Relaxed structures: P42/mmc PtS(112) on R-3 MnTiO3(10-14)

1 cell of PtS(112) on 1 of MnTiO3(10-14), with [1-10] along [1-210]; the film is strained by +4.0% and −3.8% in the plane and +0.4% along its normal. The learned potential PET-MAD placed the film on the substrate, for up to three pairs of terminations. DFT then relaxed up to 6 Å on each side of the interface, with the rest of the substrate held and the rest of the film rigid, and the same atoms of each slab alone.

The interface (14 Mn, 42 O, 24 Pt, 24 S and 14 Ti atoms), relaxed in r2SCAN+rVV10:
118
Lattice="5.113 0 0 0 7.5555 0 0 0 56" pbc="T T F"
O 1.53 0.276 7.411
O 4.293 1.34 8.065
O 0.657 5.157 8.102
Ti 0.183 6.928 8.384
Mn 0.107 3.09 8.532
Ti 2.657 0.873 8.688
Mn 2.469 4.791 8.956
O 3.449 6.571 8.996
O 1.964 2.699 9.057
O 1.034 7.467 9.896
O 4.101 3.838 10.01
O 3.276 1.127 10.757
O 1.705 4.784 10.824
Ti 2.577 2.808 11.051
Mn 2.579 6.68 11.067
Mn 0.014 0.623 11.491
Ti 0.009 4.409 11.498
O 0.872 2.477 11.767
O 4.415 6.118 11.793
O 3.574 3.412 12.536
O 1.557 7.299 12.712
O 4.236 0.664 13.447
O 0.68 4.62 13.406
Ti 0 6.348 13.721
Mn 0 2.523 13.78
Ti 2.557 0.289 14.213
Mn 2.557 4.114 14.153
O 1.876 2.017 14.527
O 3.433 5.972 14.486
O 0.999 6.893 15.222
O 4.114 3.204 15.475
O 3.237 0.525 16.169
O 1.679 4.124 16.211
Ti 2.557 2.253 16.484
Mn 2.557 5.983 16.544
Mn 0 0.018 16.916
Ti 0 3.749 16.976
O 0.877 1.877 17.249
O 4.433 5.477 17.29
O 3.556 2.798 17.985
O 1.557 6.664 18.238
O 0.68 3.985 18.933
O 4.236 0.029 18.974
Ti 0 5.713 19.247
Mn 0 1.887 19.307
Mn 2.557 3.479 19.679
Ti 2.557 7.209 19.739
O 3.433 5.337 20.012
O 1.876 1.381 20.054
O 1.007 6.263 20.729
O 4.109 2.552 20.988
O 1.693 3.491 21.713
O 3.238 7.459 21.684
Ti 2.567 1.624 22.013
Mn 2.552 5.348 22.041
Mn 5.106 6.983 22.381
Ti 0.014 3.119 22.458
O 0.873 1.254 22.744
O 4.46 4.863 22.686
O 3.548 2.175 23.517
O 1.515 6.132 23.66
O 0.649 3.343 24.387
O 4.187 6.998 24.496
Ti 5.001 5.083 24.642
Mn 0.008 1.271 24.802
Mn 2.498 2.882 25.239
O 3.325 4.697 25.225
Ti 2.477 6.561 25.174
O 1.972 0.87 25.531
O 0.907 5.572 26.058
S 0.109 2.635 27.457
Pt 1.434 0.69 27.608
Pt 1.549 4.547 27.712
S 2.866 6.447 27.71
S 0.38 0.306 29.543
Pt 4.135 2.155 29.498
S 2.794 4.025 29.51
Pt 4.165 5.939 29.54
S 2.957 1.696 31.428
Pt 1.616 3.579 31.434
S 0.287 5.468 31.427
Pt 1.616 7.371 31.431
Pt 4.175 1.23 33.342
S 0.391 3.119 33.343
Pt 4.171 5.008 33.342
S 2.841 6.898 33.343
S 0.284 0.824 35.268
Pt 1.619 2.711 35.267
S 2.948 4.6 35.267
Pt 1.615 6.489 35.267
Pt 4.171 0.415 37.191
S 2.841 2.305 37.192
Pt 4.175 4.193 37.191
S 0.391 6.082 37.192
S 2.948 0.008 39.117
Pt 1.615 1.897 39.116
S 0.284 3.787 39.117
Pt 1.619 5.674 39.116
S 0.391 1.489 41.041
Pt 4.171 3.378 41.041
S 2.841 5.268 41.042
Pt 4.175 7.155 41.041
Pt 1.619 1.081 42.965
S 2.948 2.97 42.966
Pt 1.615 4.859 42.965
S 0.284 6.749 42.966
Pt 4.201 2.489 44.843
Pt 4.144 6.266 44.844
S 2.849 0.622 44.868
S 0.384 4.401 44.868
S 0.312 2.013 46.749
S 2.916 5.791 46.747
Pt 1.673 0.17 46.843
Pt 1.554 3.947 46.846
Pt 3.977 1.373 48.343
Pt 4.354 5.152 48.348
S 2.913 3.357 48.647
S 0.308 7.136 48.638

The strained slab of P42/mmc PtS(112) alone (24 Pt and 24 S atoms), relaxed in r2SCAN+rVV10:
48
Lattice="5.113 0 0 0 7.5555 0 0 0 34.56" pbc="T T F"
S 0.343 2.708 6.77
S 2.883 6.485 6.77
Pt 1.752 0.865 7.044
Pt 1.472 4.644 7.046
Pt 4.116 2.147 8.594
Pt 4.224 5.925 8.594
S 0.356 0.306 8.676
S 2.87 4.083 8.676
S 2.934 1.703 10.562
Pt 1.652 3.619 10.583
S 0.293 5.48 10.562
Pt 1.575 7.397 10.583
Pt 4.172 1.24 12.467
S 0.388 3.129 12.467
Pt 4.168 5.018 12.467
S 2.838 6.908 12.468
S 0.281 0.834 14.393
Pt 1.616 2.721 14.392
S 2.945 4.61 14.392
Pt 1.612 6.499 14.391
Pt 4.168 0.425 16.316
S 2.838 2.315 16.317
Pt 4.172 4.202 16.316
S 0.388 6.092 16.317
S 2.945 0.018 18.241
Pt 1.612 1.907 18.241
S 0.281 3.796 18.242
Pt 1.616 5.684 18.241
S 0.388 1.499 20.166
Pt 4.168 3.388 20.165
S 2.838 5.278 20.166
Pt 4.172 7.165 20.166
Pt 1.616 1.091 22.09
S 2.945 2.98 22.091
Pt 1.612 4.869 22.09
S 0.281 6.759 22.091
S 2.846 0.631 23.992
Pt 4.198 2.499 23.968
S 0.381 4.411 23.993
Pt 4.141 6.276 23.969
S 0.309 2.022 25.874
S 2.913 5.801 25.872
Pt 1.67 0.179 25.968
Pt 1.551 3.957 25.97
Pt 3.974 1.382 27.468
Pt 4.351 5.162 27.473
S 2.91 3.367 27.772
S 0.305 7.146 27.763
